Relaxed structures: Fm-3m LiBr(100) on Ima2 Ca2Ga2O5(110)

6 cells of LiBr(100) on 2 of Ca2Ga2O5(110), with [03-1] along [1-1-1]; the film is strained by −1.8% and −4.4% in the plane and +2.5% along its normal. The learned potential PET-MAD placed the film on the substrate, for up to three pairs of terminations. DFT then relaxed up to 6 Å on each side of the interface, with the rest of the substrate held and the rest of the film rigid, and the same atoms of each slab alone.

The interface (42 Br, 32 Ca, 32 Ga, 42 Li and 80 O atoms), relaxed in r2SCAN+rVV10:
228
Lattice="-2.6728 7.8013 0 -10.6912 0 0 0 0 53.76" pbc="T T F"
O -1.563 0.519 6.72
Ga -10.686 0.812 7.409
O -5.385 2.517 7.428
O -9.862 2.453 7.525
Ca -3.352 1.473 7.579
Ca -7.494 1.757 7.703
O -10.671 5.277 8.677
O -4.842 5.369 8.736
O -12.499 7.59 8.653
O -9.477 7.743 8.655
Ga -10.823 3.482 8.758
Ga -5.49 3.668 8.81
O -6.678 7.617 8.869
O -2.012 3.152 8.952
Ca -8.175 5.833 8.957
O -7.383 3.564 9.18
Ca -2.578 5.459 9.184
Ga -10.746 6.941 9.699
Ga -5.382 6.817 9.887
O -4.661 2.842 10.349
O -10.115 2.913 10.403
Ca -5.521 0.661 10.5
Ga -2.79 2.662 10.635
Ca -10.623 0.673 10.663
Ga -8.231 2.843 10.692
O -2.256 0.942 10.878
O -7.923 1.056 10.922
O -11.938 6.294 11.036
O -9.277 6.293 11.035
O -3.881 6.322 11.018
O -6.547 6.113 11.144
O -2.455 3.914 11.95
Ca -5.274 4.396 12
Ca -10.643 4.487 11.985
O -7.852 3.92 12.097
Ga -7.948 5.932 12.397
Ga -2.594 5.975 12.41
O -10.442 0.222 12.776
O -5.097 0.222 12.776
Ca -10.676 7.476 12.83
Ca -5.33 7.476 12.83
O -11.962 5.658 13.813
O -9.289 5.677 13.764
O -6.616 5.658 13.813
O -3.943 5.677 13.764
O -10.442 3.195 13.913
O -5.097 3.195 13.913
Ga -10.859 1.429 14.076
Ga -5.513 1.429 14.076
Ca -8.003 3.567 14.318
Ca -2.657 3.567 14.318
O -7.389 1.323 14.354
O -2.043 1.323 14.354
Ga -10.613 4.971 15.013
Ga -5.267 4.971 15.013
O -10.062 0.819 15.672
O -4.716 0.819 15.672
Ca -8.003 6.376 15.708
Ca -2.657 6.376 15.708
Ga -8.186 0.713 15.95
Ga -2.841 0.713 15.95
O -10.442 6.748 16.113
O -5.097 6.748 16.113
O -11.962 4.285 16.213
O -6.616 4.285 16.213
O -9.289 4.266 16.262
O -3.943 4.266 16.262
O -7.77 1.92 17.249
O -2.424 1.92 17.249
Ca -10.676 2.467 17.196
Ca -5.33 2.467 17.196
Ga -7.94 3.977 17.614
Ga -2.595 3.977 17.614
Ca -10.676 5.488 18.033
Ca -5.33 5.488 18.033
O -7.77 6.034 17.98
O -2.424 6.034 17.98
O -9.289 3.688 18.967
O -6.616 3.67 19.016
O -3.943 3.688 18.967
O -1.271 3.67 19.016
O -10.442 1.206 19.116
O -5.097 1.206 19.116
Ga -8.186 7.242 19.279
Ga -2.841 7.242 19.279
Ca -8.003 1.578 19.521
Ca -2.657 1.578 19.521
O -10.062 7.135 19.557
O -4.716 7.135 19.557
Ga -10.613 2.983 20.216
Ga -5.267 2.983 20.216
Ca -8.003 4.388 20.911
Ca -2.657 4.388 20.911
O -12.734 6.631 20.875
O -7.389 6.631 20.875
Ga -10.859 6.525 21.153
Ga -5.513 6.525 21.153
O -10.442 4.759 21.316
O -5.097 4.759 21.316
O -6.616 2.296 21.416
O -1.271 2.296 21.416
O -9.289 2.277 21.465
O -3.943 2.277 21.465
Ca -5.307 0.486 22.384
O -5.084 7.73 22.438
O -10.45 7.75 22.412
Ca -10.701 0.443 22.456
Ga -7.939 1.98 22.804
Ga -2.579 2.021 22.823
Ca -10.645 3.495 23.211
O -7.836 3.999 23.221
O -2.425 4.03 23.16
Ca -5.304 3.504 23.251
O -3.936 1.734 24.137
O -9.244 1.61 24.238
O -6.61 1.635 24.193
O -1.207 1.756 24.164
O -7.814 6.96 24.226
O -2.403 6.886 24.313
Ga -2.762 5.135 24.537
Ga -8.244 5.231 24.507
Ca -10.77 7.336 24.576
Ca -5.282 7.383 24.681
O -10.12 5.134 24.838
O -4.63 5.11 24.932
Ga -5.271 0.955 25.396
Ga -10.625 1.203 25.545
Ca -7.87 2.356 26.059
O -7.412 4.636 26.091
Ca -2.794 2.192 26.224
O -2.02 4.531 26.207
O -3.919 0.265 26.448
Ga -10.834 4.413 26.423
Ga -5.539 4.389 26.413
O -1.332 0.475 26.469
O -5.321 2.619 26.499
O -6.646 0.123 26.567
O -10.145 2.764 26.568
O -9.392 0.036 26.772
Ca -3.209 6.448 27.233
Ca -7.477 6.466 27.465
Ga -10.614 7.272 27.606
O -5.268 5.516 27.809
O -10.326 5.497 27.875
Li -5.176 5.322 29.588
Li -10.454 5.159 29.666
Br -7.767 0.328 29.991
Br -2.437 5.516 30.104
Br -2.492 0.296 30.261
Br -10.473 2.783 30.343
Br -7.839 5.531 30.337
Br -5.146 2.867 30.356
Li -7.801 2.946 30.527
Li -2.475 2.876 30.547
Li -10.592 0.27 30.558
Li -5.043 0.363 30.665
Li -2.466 0.245 33.002
Li -10.491 2.934 33.017
Li -5.138 2.957 33.025
Br -10.466 0.276 33.136
Br -7.82 2.852 33.127
Br -2.463 2.886 33.147
Br -10.494 5.507 33.139
Li -7.807 5.487 33.145
Br -5.165 0.301 33.188
Br -5.139 5.502 33.19
Li -2.48 5.484 33.173
Li -7.821 0.24 33.352
Li -10.489 0.293 35.944
Br -7.816 0.293 35.944
Li -5.143 0.293 35.944
Br -2.47 0.293 35.944
Br -10.489 2.894 35.944
Li -7.816 2.894 35.944
Br -5.143 2.894 35.944
Li -2.47 2.894 35.944
Li -10.489 5.494 35.944
Br -7.816 5.494 35.944
Li -5.143 5.494 35.944
Br -2.47 5.494 35.944
Br -10.489 0.293 38.732
Li -7.816 0.293 38.732
Br -5.143 0.293 38.732
Li -2.47 0.293 38.732
Li -10.489 2.894 38.732
Br -7.816 2.894 38.732
Li -5.143 2.894 38.732
Br -2.47 2.894 38.732
Br -10.489 5.494 38.732
Li -7.816 5.494 38.732
Br -5.143 5.494 38.732
Li -2.47 5.494 38.732
Li -10.489 0.293 41.519
Br -7.816 0.293 41.519
Li -5.143 0.293 41.519
Br -2.47 0.293 41.519
Br -10.489 2.894 41.519
Li -7.816 2.894 41.519
Br -5.143 2.894 41.519
Li -2.47 2.894 41.519
Li -10.489 5.494 41.519
Br -7.816 5.494 41.519
Li -5.143 5.494 41.519
Br -2.47 5.494 41.519
Br -10.491 0.297 44.251
Br -5.145 0.297 44.251
Br -7.818 2.898 44.251
Br -2.472 2.898 44.251
Br -10.491 5.498 44.251
Br -5.145 5.498 44.251
Li -7.814 0.299 44.367
Li -2.468 0.299 44.367
Li -10.486 2.899 44.367
Li -5.141 2.899 44.367
Li -7.814 5.5 44.367
Li -2.468 5.5 44.367
Li -10.484 0.291 46.838
Li -5.139 0.291 46.838
Li -7.811 2.892 46.838
Li -2.466 2.892 46.838
Li -10.484 5.492 46.838
Li -5.139 5.492 46.838
Br -7.81 0.288 47.096
Br -2.464 0.288 47.096
Br -10.483 2.888 47.096
Br -5.137 2.888 47.096
Br -7.81 5.489 47.096
Br -2.464 5.489 47.096

The strained slab of Fm-3m LiBr(100) alone (42 Br and 42 Li atoms), relaxed in r2SCAN+rVV10:
84
Lattice="-2.6728 7.8013 0 -10.6912 0 0 0 0 30.24" pbc="T T F"
Br -7.815 0.309 6.753
Br -2.469 0.309 6.753
Br -10.488 2.909 6.753
Br -5.142 2.909 6.753
Br -7.815 5.509 6.753
Br -2.469 5.509 6.753
Li -10.49 0.31 7.017
Li -5.144 0.31 7.017
Li -7.817 2.911 7.017
Li -2.472 2.911 7.017
Li -10.49 5.511 7.017
Li -5.144 5.511 7.017
Li -7.816 0.314 9.487
Li -2.471 0.314 9.487
Li -10.489 2.915 9.487
Li -5.144 2.915 9.487
Li -7.816 5.515 9.487
Li -2.471 5.515 9.487
Br -10.488 0.313 9.602
Br -5.143 0.313 9.602
Br -7.815 2.913 9.602
Br -2.47 2.913 9.602
Br -10.488 5.513 9.602
Br -5.143 5.513 9.602
Li -10.491 0.311 12.335
Br -7.818 0.311 12.335
Li -5.145 0.311 12.335
Br -2.472 0.311 12.335
Br -10.491 2.912 12.335
Li -7.818 2.912 12.335
Br -5.145 2.912 12.335
Li -2.472 2.912 12.335
Li -10.491 5.512 12.335
Br -7.818 5.512 12.335
Li -5.145 5.512 12.335
Br -2.472 5.512 12.335
Br -10.491 0.311 15.123
Li -7.818 0.311 15.123
Br -5.145 0.311 15.123
Li -2.472 0.311 15.123
Li -10.491 2.912 15.123
Br -7.818 2.912 15.123
Li -5.145 2.912 15.123
Br -2.472 2.912 15.123
Br -10.491 5.512 15.123
Li -7.818 5.512 15.123
Br -5.145 5.512 15.123
Li -2.472 5.512 15.123
Li -10.491 0.311 17.91
Br -7.818 0.311 17.91
Li -5.145 0.311 17.91
Br -2.472 0.311 17.91
Br -10.491 2.912 17.91
Li -7.818 2.912 17.91
Br -5.145 2.912 17.91
Li -2.472 2.912 17.91
Li -10.491 5.512 17.91
Br -7.818 5.512 17.91
Li -5.145 5.512 17.91
Br -2.472 5.512 17.91
Br -10.492 0.315 20.642
Br -5.147 0.315 20.642
Br -7.82 2.916 20.642
Br -2.474 2.916 20.642
Br -10.492 5.516 20.642
Br -5.147 5.516 20.642
Li -7.816 0.317 20.758
Li -2.47 0.317 20.758
Li -10.488 2.917 20.758
Li -5.143 2.917 20.758
Li -7.816 5.518 20.758
Li -2.47 5.518 20.758
Li -10.486 0.309 23.229
Li -5.141 0.309 23.229
Li -7.813 2.91 23.229
Li -2.468 2.91 23.229
Li -10.486 5.51 23.229
Li -5.141 5.51 23.229
Br -7.812 0.306 23.487
Br -2.466 0.306 23.487
Br -10.485 2.906 23.487
Br -5.139 2.906 23.487
Br -7.812 5.507 23.487
Br -2.466 5.507 23.487
